Relaxed structures from a DFT study of interstitial H in amorphous In-Ga oxide (In:Ga = 1:2)

They can include metastable forms and reference structures, such as a clean host or a free molecule. Learned potentials proposed many of the starting structures, and made any amorphous part.

A periodic cell (Ga48HIn24O108, charge +1), relaxed in r2SCAN:
181
Lattice="13.0655 0 0 0 13.0655 0 0 0 13.0655" pbc="T T T"
O 11.901 0.275 0.009
O 4.289 7.667 0.115
O 7.357 8.928 0.245
Ga 1.845 10.041 0.433
O 7.435 4.092 0.52
O 12.247 8.137 0.515
Ga 7.54 2.249 0.608
O 3.823 2.597 0.696
O 1.21 0.729 0.947
O 9.347 2.013 0.903
O 11.684 5.272 0.976
O 2.879 5.649 1.082
Ga 0.608 5.168 1.169
O 6.644 6.573 1.331
O 11.321 11.011 1.334
In 3.318 0.442 1.387
O 7.863 12.146 1.399
Ga 12.803 12.312 1.441
O 1.866 8.509 1.47
O 11.773 2.506 1.8
Ga 3.207 3.948 1.766
Ga 3.299 7.359 1.795
O 1.324 11.259 1.816
O 1.379 3.672 1.877
Ga 7.529 5.155 2.042
Ga 9.523 11.312 2.032
Ga 7.277 8.503 2.079
O 5.638 9.465 2.057
O 6.614 1.755 2.185
Ga 12.885 8.035 2.277
Ga 10.371 1.533 2.429
O 4.957 12.399 2.36
O 8.934 9.645 2.46
O 0.592 6.388 2.578
Ga 6.723 12.985 2.647
In 0.569 2.007 2.749
Ga 10.934 5.649 2.698
O 9.209 5.132 2.776
O 11.111 7.489 2.916
O 10.045 12.827 2.93
O 12.72 0.069 3.084
Ga 4.833 10.672 3.136
O 2.597 1.074 3.26
O 4.212 6.948 3.25
O 4.146 3.652 3.359
Ga 5.864 2.893 3.491
O 7.951 7.539 3.496
Ga 1.567 10.484 3.474
O 6.86 4.404 3.608
O 0.144 9.293 3.558
Ga 9.647 8.361 3.79
O 11.844 4.715 3.982
O 3.265 10.173 3.97
O 10.074 2.088 4.197
O 7.604 12.692 4.203
In 0.56 5.762 4.585
O 12.762 2.094 4.745
In 8.293 5.652 4.74
O 5.505 1.669 4.84
O 1.659 4.043 4.776
O 5.584 10.953 4.774
Ga 13.044 0.172 4.904
O 10.254 9.748 4.914
In 9.571 0.214 4.966
Ga 3.928 7.005 5.006
O 0.895 11.412 4.988
In 3.441 0.826 5.099
Ga 11.188 3.362 5.071
Ga 3.439 4.051 5.076
In 12.174 10.273 5.117
O 2.096 7.113 5.264
O 9.722 7.075 5.312
Ga 7.15 11.47 5.57
O 9.578 4.282 5.809
O 4.425 5.365 5.891
O 11.61 12.443 5.857
O 1.421 0.635 6.027
O 4.87 8.244 5.962
O 7.5 9.609 6.057
In 4.208 10.201 6.152
O 3.282 2.623 6.3
O 7.014 6.351 6.259
O 12.588 6.446 6.261
O 8.95 11.839 6.321
Ga 6.493 1.606 6.413
O 8.395 1.523 6.522
In 0.971 2.733 6.475
O 3.731 12.359 6.511
Ga 6.591 8.103 6.593
Ga 10.775 6.746 6.722
O 12.051 3.539 6.808
O 6.832 3.566 6.807
O 12.897 9.34 6.805
In 9.359 9.819 6.867
O 6.56 12.676 6.912
Ga 8.676 3.314 7.035
In 1.394 7.922 7.015
In 1.737 11.803 7.072
Ga 5.882 5.136 7.155
O 2.479 9.795 7.324
O 1.471 4.66 7.537
O 10.373 8.226 7.799
Ga 11.613 12.354 7.803
O 5.406 1.482 7.899
Ga 12.819 5.297 7.88
Ga 4.984 12.606 8.018
Ga 3.898 2.454 8.104
O 5 10.674 8.118
In 8.464 12.998 8.075
O 10.973 5.62 8.187
O 10.786 10.722 8.222
O 10.531 0.664 8.273
O 3.081 7.249 8.287
Ga 11.893 9.152 8.309
O 6.747 8.336 8.418
O 0.234 12.034 8.401
O 0.384 1.936 8.469
O 4.248 4.24 8.507
Ga 2.755 5.456 8.603
O 0.248 7.08 8.643
O 3.016 0.977 8.729
In 11.505 2.554 8.665
O 9.497 3.306 8.718
O 6.427 5.667 8.878
O 8.205 11.13 9.007
H 8.757 5.322 9.25
In 3.233 9.089 9.417
O 7.742 1.123 9.64
In 6.467 10.142 9.584
Ga 1.55 1.314 9.705
O 12.481 4.305 9.71
Ga 7.385 7.178 9.688
O 8.981 6.062 9.84
O 12.668 9.351 9.938
O 5.347 12.642 9.889
Ga 10.958 5.502 10.05
O 2.456 10.958 10.04
Ga 8.823 2.472 10.251
In 5.64 4.407 10.312
O 2.137 5.229 10.296
In 9.737 10.619 10.322
Ga 0.318 7.676 10.389
O 8.186 8.812 10.518
In 0.394 11.282 10.45
Ga 6.18 1.061 10.608
O 11.402 11.895 10.597
O 4.971 2.448 10.71
O 4.857 9.416 10.722
O 7.569 3.624 10.907
O 0.891 0.204 10.988
O 2.092 2.618 11.023
O 11.835 6.833 11.049
Ga 0.798 4.108 11.064
O 1.983 8.048 11.055
O 10.306 1.81 11.155
In 3.995 11.702 11.256
O 6.881 6.569 11.456
O 10.352 4.555 11.605
Ga 10.634 0.055 11.723
O 9.092 12.106 11.848
O 4.607 5.2 11.944
Ga 3.634 2.19 11.966
In 8.42 5.211 12.005
In 2.762 6.32 12.003
O 10.279 9.483 12.016
O 6.146 11.279 12.014
O 12.865 2.874 12.123
Ga 8.729 8.451 12.25
O 3.718 0.383 12.377
O 6.926 1.027 12.39
Ga 0.401 1.188 12.447
O 0.819 5.458 12.443
O 0.34 10.508 12.492
Ga 7.481 12.295 12.671
Ga 11.32 6.676 12.824
Ga 5.663 6.424 12.866
O 9.472 6.872 12.873
In 5.336 9.559 12.945
In 10.997 3.087 12.977
Ga 11.744 9.845 13.021
O 3.492 10.653 13.059

A periodic cell (Ga48HIn24O108, charge +1), relaxed in HSE06:
181
Lattice="13.0655 0 0 0 13.0655 0 0 0 13.0655" pbc="T T T"
O 4.302 7.682 0.115
O 7.353 8.918 0.241
Ga 1.832 10.032 0.418
O 7.468 4.087 0.517
O 12.23 8.143 0.522
Ga 7.548 2.247 0.62
O 3.805 2.601 0.696
O 1.221 0.737 0.942
O 9.348 2.011 0.927
O 11.679 5.288 0.983
O 2.92 5.649 1.078
Ga 0.575 5.15 1.186
O 6.643 6.565 1.325
O 11.304 11.018 1.315
In 3.328 0.47 1.397
O 7.867 12.163 1.409
Ga 12.79 12.307 1.436
O 1.861 8.502 1.457
O 11.774 2.494 1.784
Ga 3.205 3.953 1.772
Ga 3.304 7.362 1.783
O 1.294 11.243 1.797
O 1.381 3.682 1.908
Ga 7.533 5.157 2.034
Ga 9.52 11.321 2.032
Ga 7.285 8.522 2.081
O 5.659 9.496 2.064
O 6.61 1.761 2.19
Ga 12.901 8.033 2.269
Ga 10.38 1.53 2.439
O 4.958 12.41 2.373
O 8.937 9.656 2.463
O 0.595 6.384 2.582
In 0.57 1.996 2.728
Ga 10.933 5.66 2.703
Ga 6.722 12.993 2.652
O 9.207 5.16 2.78
O 11.12 7.495 2.917
O 10.045 12.826 2.942
O 12.725 0.068 3.073
Ga 4.838 10.684 3.149
O 2.605 1.073 3.265
O 4.187 6.994 3.263
O 4.147 3.665 3.364
Ga 5.864 2.902 3.497
O 7.959 7.554 3.491
Ga 1.567 10.494 3.459
O 6.873 4.402 3.599
O 0.157 9.29 3.55
Ga 9.656 8.361 3.78
O 11.845 4.724 3.979
O 3.261 10.208 3.964
O 10.095 2.072 4.207
O 7.598 12.69 4.209
In 0.56 5.774 4.59
O 12.782 2.098 4.723
In 8.302 5.661 4.732
O 5.501 1.683 4.846
O 1.661 4.074 4.807
O 5.582 10.944 4.793
Ga 13.036 0.179 4.895
O 10.282 9.744 4.9
In 9.559 0.211 4.966
Ga 3.924 7.017 5.016
O 0.885 11.413 4.976
In 3.435 0.832 5.105
Ga 11.192 3.368 5.059
Ga 3.439 4.06 5.081
In 12.197 10.254 5.11
O 2.097 7.11 5.3
O 9.73 7.072 5.309
Ga 7.143 11.478 5.583
O 9.57 4.276 5.796
O 4.432 5.37 5.891
O 11.612 12.445 5.852
O 1.414 0.632 6.018
O 4.87 8.255 5.971
O 7.511 9.618 6.076
O 7.016 6.357 6.24
In 4.212 10.209 6.172
O 3.273 2.625 6.29
O 12.588 6.431 6.262
O 8.948 11.844 6.324
Ga 6.493 1.612 6.415
O 8.393 1.524 6.523
In 0.967 2.734 6.463
O 3.72 12.372 6.516
Ga 6.596 8.107 6.581
Ga 10.787 6.746 6.719
O 12.047 3.526 6.788
O 6.837 3.569 6.814
O 12.905 9.328 6.799
In 9.385 9.82 6.825
O 6.568 12.696 6.915
Ga 8.678 3.31 7.028
In 1.416 7.938 7.038
In 1.726 11.798 7.046
Ga 5.897 5.144 7.146
O 2.488 9.809 7.336
O 1.467 4.639 7.562
O 10.39 8.24 7.77
Ga 11.611 12.353 7.791
O 5.391 1.49 7.886
Ga 12.829 5.303 7.882
Ga 4.99 12.622 8.02
Ga 3.888 2.466 8.091
O 5.036 10.704 8.094
In 8.466 13.001 8.078
O 10.988 5.624 8.192
O 10.77 10.727 8.211
O 10.534 0.658 8.277
O 3.075 7.254 8.328
Ga 11.89 9.181 8.297
O 6.755 8.314 8.407
O 0.23 12.004 8.382
O 0.37 1.925 8.451
O 4.234 4.24 8.519
In 11.504 2.555 8.624
Ga 2.74 5.453 8.624
O 0.282 7.057 8.641
O 3.005 1.011 8.736
O 9.506 3.29 8.71
O 6.423 5.66 8.876
O 8.186 11.166 9.051
H 8.761 5.31 9.251
In 3.21 9.063 9.485
In 6.469 10.113 9.534
O 7.732 1.133 9.63
Ga 1.533 1.322 9.697
O 12.474 4.284 9.711
Ga 7.394 7.165 9.682
O 8.989 6.051 9.831
O 12.689 9.338 9.912
O 5.32 12.666 9.898
Ga 10.964 5.48 10.056
O 2.453 10.928 10.086
Ga 8.819 2.47 10.245
In 5.636 4.401 10.301
O 2.131 5.202 10.315
In 9.711 10.624 10.335
Ga 0.315 7.663 10.379
In 0.389 11.276 10.443
O 8.183 8.811 10.503
Ga 6.179 1.066 10.614
O 11.389 11.871 10.601
O 4.977 2.456 10.742
O 4.875 9.438 10.706
O 7.57 3.639 10.883
O 0.87 0.2 10.966
O 2.07 2.593 11.048
Ga 0.783 4.093 11.076
O 11.852 6.805 11.056
O 1.975 8.006 11.068
O 10.266 1.786 11.186
In 4.004 11.7 11.268
O 6.911 6.583 11.459
O 10.344 4.534 11.608
Ga 10.632 0.036 11.726
O 4.627 5.241 11.911
O 9.091 12.092 11.874
Ga 3.625 2.174 11.968
In 8.421 5.203 11.996
In 2.76 6.287 12.015
O 10.269 9.47 12.004
O 12.846 2.854 12.121
O 6.114 11.307 12.068
Ga 8.714 8.438 12.234
O 3.709 0.375 12.396
O 6.944 1.036 12.389
Ga 0.411 1.178 12.439
O 0.835 5.42 12.469
O 0.327 10.481 12.472
Ga 7.478 12.303 12.682
Ga 11.314 6.683 12.828
O 9.472 6.866 12.848
Ga 5.675 6.45 12.852
In 10.981 3.051 12.963
In 5.337 9.574 12.96
Ga 11.728 9.844 13.012
O 3.479 10.627 13.043
O 11.915 0.258 13.062

A periodic cell (Ga48HIn24O108, net moment 1 μB), relaxed in r2SCAN:
181
Lattice="13.0655 0 0 0 13.0655 0 0 0 13.0655" pbc="T T T"
O 11.904 0.269 0.024
O 4.277 7.689 0.106
O 7.358 8.957 0.246
Ga 1.847 10.058 0.432
O 7.447 4.135 0.492
O 12.23 8.109 0.516
Ga 7.536 2.298 0.601
O 3.819 2.63 0.701
O 9.334 2.029 0.929
O 1.219 0.758 0.953
O 11.693 5.287 1.023
O 2.877 5.678 1.099
Ga 0.592 5.191 1.199
O 6.608 6.601 1.328
O 11.316 11.002 1.343
In 3.326 0.477 1.383
O 7.869 12.174 1.406
Ga 12.793 12.305 1.448
O 1.872 8.537 1.478
O 11.779 2.5 1.798
Ga 3.2 3.977 1.773
Ga 3.306 7.39 1.797
O 1.327 11.278 1.817
O 1.375 3.695 1.896
Ga 7.536 5.194 2.01
Ga 9.521 11.325 2.042
Ga 7.264 8.514 2.07
O 5.627 9.486 2.056
O 6.599 1.787 2.175
Ga 12.857 8.049 2.281
Ga 10.373 1.534 2.429
O 4.961 12.426 2.35
O 8.915 9.674 2.49
O 0.6 6.422 2.6
Ga 6.724 13.021 2.642
In 0.574 2.013 2.748
Ga 10.923 5.681 2.718
O 9.205 5.146 2.771
O 10.055 12.832 2.946
O 11.101 7.517 2.951
O 12.729 0.069 3.087
Ga 4.831 10.701 3.13
O 2.61 1.091 3.268
O 4.215 6.991 3.259
O 4.137 3.679 3.368
Ga 5.858 2.921 3.486
O 7.94 7.549 3.482
Ga 1.564 10.498 3.475
O 6.85 4.433 3.574
O 0.13 9.321 3.552
Ga 9.623 8.389 3.813
O 11.841 4.737 3.992
O 3.266 10.199 3.972
O 10.082 2.104 4.188
O 7.604 12.745 4.202
In 0.554 5.793 4.602
O 12.771 2.104 4.739
In 8.283 5.645 4.723
O 5.505 1.704 4.844
O 1.653 4.073 4.785
O 5.578 11.004 4.768
Ga 13.054 0.185 4.908
In 9.572 0.258 4.98
Ga 3.927 7.042 5.013
O 10.249 9.754 4.955
O 0.901 11.425 4.994
In 3.449 0.851 5.114
Ga 11.182 3.379 5.075
Ga 3.432 4.074 5.084
In 12.166 10.293 5.126
O 9.688 7.086 5.309
O 2.097 7.155 5.267
Ga 7.155 11.511 5.558
O 9.566 4.276 5.777
O 4.396 5.398 5.902
O 11.621 12.46 5.864
O 1.428 0.653 6.035
O 4.876 8.273 5.981
O 7.511 9.647 6.003
O 6.972 6.372 6.192
In 4.223 10.232 6.159
O 3.276 2.649 6.313
O 12.584 6.498 6.259
O 8.956 11.88 6.317
Ga 6.509 1.658 6.416
In 0.968 2.762 6.476
O 3.739 12.384 6.531
O 8.405 1.602 6.559
Ga 6.623 8.131 6.553
Ga 10.761 6.779 6.704
O 12.048 3.547 6.796
O 6.801 3.606 6.787
O 12.919 9.393 6.821
In 9.331 9.861 6.918
O 6.575 12.723 6.898
In 1.396 7.956 7.021
Ga 8.661 3.433 7.105
Ga 5.867 5.179 7.141
In 1.742 11.82 7.083
O 2.502 9.822 7.344
O 1.445 4.712 7.533
O 10.374 8.254 7.791
Ga 11.623 12.362 7.811
O 5.41 1.513 7.898
Ga 12.799 5.345 7.909
H 8.523 5.247 8.018
Ga 5.019 12.63 8.02
Ga 3.899 2.475 8.124
O 10.95 5.637 8.14
O 5.064 10.698 8.097
In 8.48 13.05 8.071
O 10.805 10.734 8.233
O 10.553 0.672 8.286
O 3.061 7.272 8.307
Ga 11.905 9.15 8.316
O 6.931 8.344 8.361
O 0.248 12.074 8.418
O 0.408 1.983 8.479
O 4.215 4.26 8.533
Ga 2.737 5.473 8.614
O 0.211 7.147 8.639
O 3.019 1.001 8.749
In 11.526 2.576 8.661
O 9.546 3.253 8.75
O 6.359 5.739 8.855
O 8.224 11.149 8.96
In 3.205 9.097 9.457
Ga 7.522 7.141 9.638
In 6.503 10.101 9.554
O 7.744 1.129 9.66
Ga 1.556 1.348 9.725
O 12.427 4.354 9.704
O 12.671 9.383 9.95
O 5.346 12.681 9.891
Ga 10.815 5.583 10.006
O 9.046 6.194 10.042
O 2.452 10.979 10.059
Ga 8.818 2.486 10.269
In 5.657 4.465 10.317
O 2.065 5.283 10.293
In 9.725 10.641 10.329
Ga 0.298 7.695 10.408
O 8.16 8.906 10.546
In 0.384 11.309 10.465
Ga 6.174 1.101 10.616
O 11.391 11.926 10.605
O 4.97 2.493 10.71
O 4.865 9.45 10.703
O 7.559 3.628 10.919
O 0.889 0.232 10.999
O 2.083 2.666 11.029
O 11.834 6.845 11.039
Ga 0.738 4.143 11.06
O 1.967 8.067 11.075
O 10.275 1.833 11.219
In 4.009 11.733 11.256
O 6.819 6.583 11.415
Ga 10.622 0.073 11.743
O 10.419 4.652 11.712
In 8.434 5.277 11.931
O 9.077 12.124 11.854
Ga 3.629 2.238 11.964
O 4.571 5.201 11.952
In 2.737 6.325 12.016
O 10.28 9.502 12.017
O 12.84 2.881 12.114
O 6.114 11.325 12.051
Ga 8.734 8.461 12.249
O 3.713 0.424 12.37
O 6.919 1.059 12.4
Ga 0.39 1.208 12.462
O 0.806 5.46 12.47
O 0.329 10.516 12.505
Ga 7.47 12.327 12.68
Ga 5.648 6.439 12.846
Ga 11.282 6.617 12.795
In 5.338 9.574 12.935
In 10.98 3.115 13
O 9.447 6.911 12.964
Ga 11.742 9.82 13.032
O 3.489 10.671 13.049

A periodic cell (Ga48HIn24O108, net moment 1 μB), relaxed in HSE06:
181
Lattice="13.0655 0 0 0 13.0655 0 0 0 13.0655" pbc="T T T"
O 11.917 0.254 0.009
O 4.291 7.705 0.11
O 7.354 8.95 0.244
Ga 1.833 10.05 0.419
O 7.474 4.131 0.489
O 12.221 8.125 0.523
Ga 7.542 2.296 0.611
O 3.799 2.631 0.701
O 1.227 0.77 0.947
O 9.334 2.029 0.947
O 11.685 5.306 1.019
O 2.918 5.676 1.094
Ga 0.562 5.174 1.211
O 6.611 6.596 1.327
O 11.3 11.013 1.325
In 3.331 0.499 1.395
O 7.869 12.188 1.415
Ga 12.78 12.303 1.442
O 1.866 8.529 1.468
O 11.777 2.493 1.779
Ga 3.198 3.979 1.78
Ga 3.311 7.392 1.786
O 1.299 11.266 1.798
O 1.376 3.706 1.926
Ga 7.54 5.194 2.002
Ga 9.517 11.335 2.042
Ga 7.273 8.53 2.073
O 5.648 9.515 2.063
O 6.596 1.793 2.18
Ga 12.879 8.05 2.274
Ga 10.379 1.536 2.435
O 4.961 12.436 2.368
O 8.921 9.683 2.487
O 0.601 6.416 2.602
Ga 6.722 13.028 2.647
In 0.571 2.005 2.725
Ga 10.925 5.692 2.718
O 9.203 5.176 2.773
O 11.114 7.523 2.945
O 10.051 12.836 2.952
O 12.732 0.071 3.076
Ga 4.838 10.711 3.145
O 2.615 1.089 3.273
O 4.19 7.032 3.272
O 4.139 3.691 3.373
Ga 5.859 2.931 3.493
O 7.951 7.568 3.482
O 0.146 9.32 3.546
Ga 1.566 10.511 3.46
O 6.866 4.431 3.567
Ga 9.638 8.39 3.798
O 11.842 4.747 3.987
O 3.263 10.231 3.965
O 10.103 2.09 4.197
O 7.597 12.739 4.207
In 0.555 5.803 4.606
O 12.793 2.11 4.715
In 8.293 5.661 4.716
O 1.658 4.103 4.816
O 5.58 10.987 4.789
Ga 13.046 0.194 4.898
O 5.503 1.721 4.852
O 10.279 9.756 4.932
In 9.558 0.255 4.976
Ga 3.926 7.05 5.025
O 0.894 11.429 4.982
In 3.441 0.857 5.119
Ga 11.182 3.387 5.062
Ga 3.435 4.083 5.09
In 12.192 10.278 5.12
O 2.1 7.147 5.304
O 9.707 7.085 5.301
Ga 7.148 11.518 5.575
O 9.556 4.274 5.766
O 4.412 5.4 5.903
O 11.625 12.46 5.856
O 1.42 0.652 6.026
O 4.879 8.282 5.988
O 7.522 9.655 6.035
O 6.985 6.382 6.186
In 4.226 10.238 6.18
O 3.266 2.65 6.302
O 12.588 6.481 6.262
O 8.954 11.885 6.318
Ga 6.507 1.663 6.421
In 0.961 2.764 6.464
O 3.731 12.396 6.532
O 8.402 1.597 6.554
Ga 6.624 8.136 6.555
Ga 10.775 6.776 6.701
O 12.04 3.528 6.775
O 6.812 3.607 6.803
O 12.925 9.376 6.812
In 9.367 9.865 6.866
O 6.582 12.742 6.902
In 1.417 7.968 7.044
Ga 8.668 3.419 7.091
Ga 5.892 5.189 7.136
In 1.734 11.819 7.058
O 2.507 9.836 7.35
O 1.441 4.689 7.559
O 10.392 8.267 7.76
Ga 11.623 12.362 7.796
O 5.393 1.518 7.888
Ga 12.81 5.353 7.919
Ga 5.024 12.642 8.023
Ga 3.884 2.481 8.11
H 8.566 5.278 8.052
O 10.966 5.643 8.146
O 5.094 10.725 8.077
In 8.483 13.051 8.075
O 10.791 10.74 8.217
O 10.556 0.666 8.284
O 3.054 7.276 8.346
Ga 11.901 9.18 8.304
O 6.909 8.32 8.367
O 0.244 12.041 8.397
O 0.392 1.971 8.461
O 4.196 4.251 8.549
In 11.523 2.579 8.627
Ga 2.724 5.468 8.635
O 0.245 7.123 8.64
O 9.547 3.242 8.737
O 3.004 1.024 8.751
O 6.348 5.727 8.863
O 8.205 11.185 9.001
In 3.188 9.073 9.519
In 6.505 10.08 9.516
O 7.732 1.141 9.648
Ga 7.519 7.125 9.638
Ga 1.537 1.352 9.715
O 12.421 4.337 9.705
O 12.688 9.367 9.925
O 5.317 12.701 9.901
Ga 10.816 5.562 10.014
O 9.051 6.186 10.028
O 2.446 10.948 10.101
Ga 8.812 2.49 10.262
In 5.642 4.444 10.305
O 2.067 5.251 10.313
In 9.696 10.642 10.343
Ga 0.293 7.681 10.401
O 8.162 8.915 10.53
In 0.378 11.301 10.456
Ga 6.174 1.103 10.621
O 11.377 11.896 10.608
O 4.969 2.49 10.743
O 4.877 9.475 10.693
O 7.55 3.639 10.896
O 0.867 0.225 10.977
O 2.059 2.637 11.052
Ga 0.725 4.129 11.07
O 11.849 6.813 11.052
O 1.96 8.024 11.088
O 10.239 1.805 11.234
In 4.013 11.727 11.267
O 6.859 6.621 11.431
Ga 10.621 0.053 11.741
O 10.39 4.605 11.692
O 4.598 5.246 11.919
In 8.433 5.269 11.915
O 9.078 12.11 11.879
Ga 3.615 2.213 11.968
In 2.738 6.293 12.026
O 10.271 9.486 12.008
O 12.821 2.861 12.109
O 6.088 11.35 12.099
Ga 8.714 8.447 12.231
O 3.701 0.409 12.391
O 6.935 1.065 12.399
Ga 0.399 1.198 12.451
O 0.827 5.423 12.492
O 0.318 10.494 12.486
Ga 7.468 12.332 12.69
Ga 5.664 6.469 12.836
Ga 11.28 6.647 12.806
O 9.448 6.903 12.935
In 10.963 3.082 12.979
In 5.339 9.59 12.952
Ga 11.726 9.828 13.023
O 3.477 10.645 13.036

A periodic cell (Ga48HIn24O108, charge -1), relaxed in r2SCAN:
181
Lattice="13.0655 0 0 0 13.0655 0 0 0 13.0655" pbc="T T T"
O 11.892 0.269 0.028
O 4.254 7.639 0.143
O 7.337 8.854 0.241
Ga 1.848 10.051 0.442
O 7.441 4.116 0.49
Ga 7.531 2.288 0.584
O 12.243 8.112 0.554
O 3.821 2.638 0.735
O 9.333 2.02 0.916
O 1.208 0.752 0.979
O 11.695 5.3 1.054
Ga 0.605 5.211 1.247
O 2.809 5.691 1.181
In 3.328 0.508 1.391
O 6.533 6.54 1.434
O 11.333 11.002 1.37
O 7.888 12.179 1.369
O 1.86 8.55 1.519
Ga 12.796 12.306 1.463
O 11.773 2.494 1.808
Ga 3.183 3.981 1.797
Ga 3.288 7.405 1.837
O 1.327 11.273 1.828
O 1.361 3.682 1.918
Ga 7.528 5.141 2.02
Ga 9.522 11.317 2.032
O 6.573 1.76 2.145
Ga 7.247 8.477 2.074
O 5.621 9.474 2.053
Ga 12.828 8.055 2.328
O 4.948 12.41 2.317
Ga 10.365 1.525 2.42
O 8.909 9.678 2.5
Ga 6.714 12.994 2.596
Ga 10.919 5.69 2.745
O 0.571 6.431 2.657
In 0.565 2.008 2.777
O 9.201 5.147 2.77
O 10.062 12.823 2.933
O 11.075 7.526 2.978
O 12.733 0.061 3.108
Ga 4.808 10.69 3.114
O 2.614 1.08 3.301
O 4.202 7.007 3.294
O 4.128 3.674 3.384
Ga 5.837 2.877 3.475
O 7.924 7.564 3.513
Ga 1.546 10.491 3.489
O 6.88 4.344 3.578
O 0.1 9.335 3.584
Ga 9.6 8.406 3.857
O 11.835 4.723 4.003
O 3.25 10.183 3.973
O 10.086 2.089 4.182
O 7.605 12.749 4.155
In 8.288 5.608 4.719
In 0.524 5.792 4.657
O 5.482 1.675 4.843
O 12.771 2.084 4.765
O 1.613 4.056 4.806
O 5.524 11.076 4.754
Ga 13.061 0.169 4.93
In 9.584 0.238 4.965
Ga 3.9 7.038 5.042
O 10.232 9.724 5.036
O 0.897 11.416 5.019
Ga 11.192 3.355 5.081
Ga 3.39 4.039 5.086
In 3.446 0.826 5.158
In 12.137 10.291 5.174
O 9.672 7.059 5.315
O 2.07 7.166 5.299
Ga 7.153 11.52 5.497
O 9.581 4.252 5.771
O 7.524 9.663 5.812
O 4.296 5.38 5.926
O 11.623 12.462 5.884
O 6.79 6.338 5.974
O 4.863 8.282 5.991
O 1.431 0.639 6.065
In 4.234 10.242 6.171
O 3.274 2.639 6.341
O 12.541 6.497 6.295
Ga 6.67 8.124 6.327
O 8.947 11.871 6.282
Ga 6.496 1.642 6.406
O 8.396 1.573 6.528
In 0.96 2.746 6.521
O 3.74 12.372 6.608
O 6.816 3.597 6.737
O 12.039 3.533 6.806
Ga 10.692 6.736 6.757
O 12.952 9.422 6.857
O 6.568 12.721 6.862
In 9.216 9.847 7.018
Ga 8.665 3.381 7.059
Ga 5.811 5.137 7.066
In 1.412 7.977 7.06
In 1.732 11.798 7.112
O 2.531 9.827 7.383
H 8.746 5.937 7.481
O 1.444 4.71 7.555
O 10.383 8.255 7.812
Ga 11.617 12.377 7.839
O 5.42 1.51 7.905
Ga 12.822 5.376 7.945
Ga 5.078 12.581 8.044
In 8.475 13.028 8.045
O 7.339 8.278 8.088
O 5.166 10.635 8.086
Ga 3.925 2.494 8.171
O 11.003 5.636 8.212
O 10.806 10.746 8.223
O 10.537 0.694 8.28
O 3.078 7.279 8.336
Ga 11.895 9.176 8.322
O 0.247 12.09 8.442
O 0.381 1.982 8.512
O 4.222 4.287 8.553
Ga 2.739 5.478 8.637
In 11.502 2.608 8.684
O 9.507 3.306 8.713
O 6.385 5.7 8.736
Ga 8.039 6.627 8.697
O 0.246 7.154 8.666
O 3.009 1.054 8.789
O 8.225 11.09 8.821
In 6.595 9.81 9.444
In 3.215 9.098 9.507
O 7.752 1.131 9.63
Ga 1.55 1.385 9.762
O 12.431 4.343 9.758
O 12.693 9.399 9.947
O 5.335 12.723 9.901
Ga 10.851 5.596 10.072
O 9.118 6.347 10.145
O 2.484 10.994 10.087
Ga 8.815 2.501 10.238
O 2.027 5.324 10.304
In 9.702 10.684 10.335
In 5.695 4.613 10.389
Ga 0.31 7.718 10.429
In 0.395 11.325 10.482
Ga 6.17 1.163 10.573
O 8.215 9.165 10.612
O 11.389 11.955 10.586
O 4.992 2.571 10.705
O 4.931 9.376 10.675
O 7.59 3.659 10.888
O 0.884 0.25 11.022
O 2.082 2.697 11.068
Ga 0.741 4.151 11.099
O 11.872 6.857 11.089
O 1.97 8.091 11.117
O 10.298 1.871 11.173
In 4.045 11.766 11.29
O 6.643 6.341 11.493
Ga 10.626 0.109 11.722
O 10.402 4.688 11.758
O 9.056 12.192 11.802
In 8.406 5.344 11.919
Ga 3.665 2.309 11.974
O 4.423 5.069 12.061
In 2.711 6.331 12.051
O 10.306 9.537 12.054
O 12.835 2.887 12.152
Ga 8.748 8.486 12.214
O 6.04 11.351 12.157
O 3.7 0.473 12.373
O 6.913 1.077 12.365
Ga 0.384 1.215 12.49
O 0.805 5.457 12.511
O 0.336 10.521 12.514
Ga 7.449 12.339 12.646
Ga 11.272 6.635 12.834
In 5.347 9.508 12.897
In 10.973 3.142 13.018
Ga 5.572 6.296 12.959
O 9.443 6.949 12.986
O 3.489 10.616 13.018
Ga 11.759 9.82 13.06
